Relaxed structures from a DFT study of these cases:
- methoxo(methyl)bis(methylcyclopentadienyl)hafnium adsorbed on a full inhibitor layer of (dimethylamino)trimethylsilane (bound by SiMe3(NMe2) → SiC5H14N* + ½ H2; 2.0 per nm²) on bare W(110)
- the reaction Hf(MeCp)2Me(OMe) → C14H19HfO* + H* (by C-H scission; Hf(MeCp)2Me(OMe) = methoxo(methyl)bis(methylcyclopentadienyl)hafnium) at a full inhibitor layer of (dimethylamino)trimethylsilane (bound by SiMe3(NMe2) → SiC5H14N* + ½ H2; 2.0 per nm²) on bare W(110)
- the reaction Hf(MeCp)2Me(OMe) → Hf(MeCp)2(OMe)* + Me* (Hf(MeCp)2Me(OMe) = methoxo(methyl)bis(methylcyclopentadienyl)hafnium) at a full inhibitor layer of (dimethylamino)trimethylsilane (bound by SiMe3(NMe2) → SiC5H14N* + ½ H2; 2.0 per nm²) on bare W(110)
- the reaction [C5H14NSi]* + Hf(MeCp)2Me(OMe) → Me* + [C5H14NSi]Hf(MeCp)2(OMe)* (Hf(MeCp)2Me(OMe) = methoxo(methyl)bis(methylcyclopentadienyl)hafnium) at a full inhibitor layer of (dimethylamino)trimethylsilane (bound by SiMe3(NMe2) → SiC5H14N* + ½ H2; 2.0 per nm²) on bare W(110)
- methoxo(methyl)bis(methylcyclopentadienyl)hafnium adsorbed on a full inhibitor layer of (dimethylamino)trimethylsilane (bound by SiMe3(NMe2) → SiC5H14N* + ½ H2; 2.0 per nm²), less one molecule per cell, on bare W(110)
- the reaction Hf(MeCp)2Me(OMe) → Hf(MeCp)2(OMe)* + Me* (Hf(MeCp)2Me(OMe) = methoxo(methyl)bis(methylcyclopentadienyl)hafnium) at a full inhibitor layer of (dimethylamino)trimethylsilane (bound by SiMe3(NMe2) → SiC5H14N* + ½ H2; 2.0 per nm²), less one molecule per cell, on bare W(110)

They can include metastable forms and reference structures, such as a clean host or a free molecule. Learned potentials proposed many of the starting structures, and made any amorphous part.

A slab (C10H28N2Si2W84), relaxed in r2SCAN+rVV10 with the first 42 atoms held:
126
Lattice="12.9382 0 0 -5.9863 11.47 0 0 0 25" pbc="T T F"
W 3.862 0.273 6
W 11.586 0.819 6
W 6.373 1.365 6
W 1.159 1.912 6
W 8.883 2.458 6
W 3.669 3.004 6
W -1.545 3.55 6
W 6.179 4.096 6
W 0.965 4.643 6
W 8.69 5.189 6
W 3.476 5.735 6
W -1.738 6.281 6
W 5.986 6.827 6
W 0.772 7.374 6
W 8.497 7.92 6
W 3.283 8.466 6
W -1.931 9.012 6
W 5.793 9.558 6
W 0.579 10.104 6
W -4.635 10.651 6
W 3.09 11.197 6
W 0 0 8.235
W 7.724 0.546 8.235
W 2.51 1.092 8.235
W 10.235 1.639 8.235
W 5.021 2.185 8.235
W -0.193 2.731 8.235
W 7.531 3.277 8.235
W 2.317 3.823 8.235
W 10.042 4.37 8.235
W 4.828 4.916 8.235
W -0.386 5.462 8.235
W 7.338 6.008 8.235
W 2.124 6.554 8.235
W -3.09 7.101 8.235
W 4.635 7.647 8.235
W -0.579 8.193 8.235
W 7.145 8.739 8.235
W 1.931 9.285 8.235
W -3.283 9.832 8.235
W 4.441 10.378 8.235
W -0.772 10.924 8.235
W 6.362 1.38 10.449
W 5.806 9.554 10.448
W 3.864 0.269 10.472
W 11.586 0.816 10.474
W 1.166 1.912 10.473
W 8.88 2.462 10.475
W 3.669 3.001 10.469
W -1.543 3.552 10.463
W 6.179 4.116 10.479
W 0.962 4.641 10.467
W 8.685 5.184 10.485
W 3.474 5.734 10.475
W -1.746 6.269 10.468
W 5.983 6.83 10.471
W 0.784 7.389 10.491
W 8.491 7.907 10.477
W 3.281 8.48 10.494
W -1.928 9.015 10.47
W 0.595 10.109 10.497
W -4.63 10.656 10.472
W 3.081 11.178 10.474
W 0.008 0.011 12.636
W 10.297 1.673 12.579
W 5.042 2.171 12.616
W -0.173 2.739 12.643
W 7.561 3.222 12.65
W 2.317 3.8 12.629
W 4.825 4.909 12.619
W -0.403 5.439 12.611
W 2.135 6.533 12.619
W -3.114 7.086 12.612
W 4.621 7.655 12.608
W -0.606 8.19 12.611
W 7.124 8.759 12.612
W -3.294 9.841 12.624
W -0.781 10.929 12.624
W 7.729 0.508 12.651
W 2.511 1.097 12.653
W 10.01 4.388 12.718
W 4.43 10.37 12.666
W 7.328 6.044 12.753
W 1.93 9.286 12.875
C 2.866 10.832 14.377
H 8.466 0.441 14.544
C 8.989 3.634 14.593
H 3.997 10.974 14.57
H 7.952 3.146 14.666
H 1.64 6.414 14.934
H -0.437 7.604 14.909
H 9.593 2.857 15.092
H 5.142 5.731 15.096
N 7.244 5.956 15.146
N 1.445 8.499 15.247
H 6.026 4.211 15.343
H -2.715 7.049 15.308
H 3.154 7.254 15.4
H 6.3 7.829 15.367
H 8.064 7.902 15.411
H -0.507 9.325 15.406
C 6.008 5.271 15.599
C 2.081 7.214 15.567
C 0.015 8.383 15.559
C 7.2 7.32 15.729
Si 8.715 5.066 15.754
Si 2.266 9.947 15.891
H -1.886 5.707 16.077
C -2.827 6.266 16.064
H 0.326 11.462 16.152
H 4.498 8.983 16.349
H 1.879 6.912 16.604
H -0.144 8.035 16.59
H 5.871 5.385 16.682
H 7.163 7.276 16.827
C 1.069 11.023 16.825
H -2.959 6.747 17.039
C 3.716 9.451 16.952
H 7.61 0.376 17.285
H 7.552 3.563 17.401
C 8.302 4.355 17.448
H 4.148 10.349 17.403
H 0.545 10.488 17.619
H 3.444 8.767 17.759
H 9.215 3.919 17.866
H 7.955 5.113 18.155
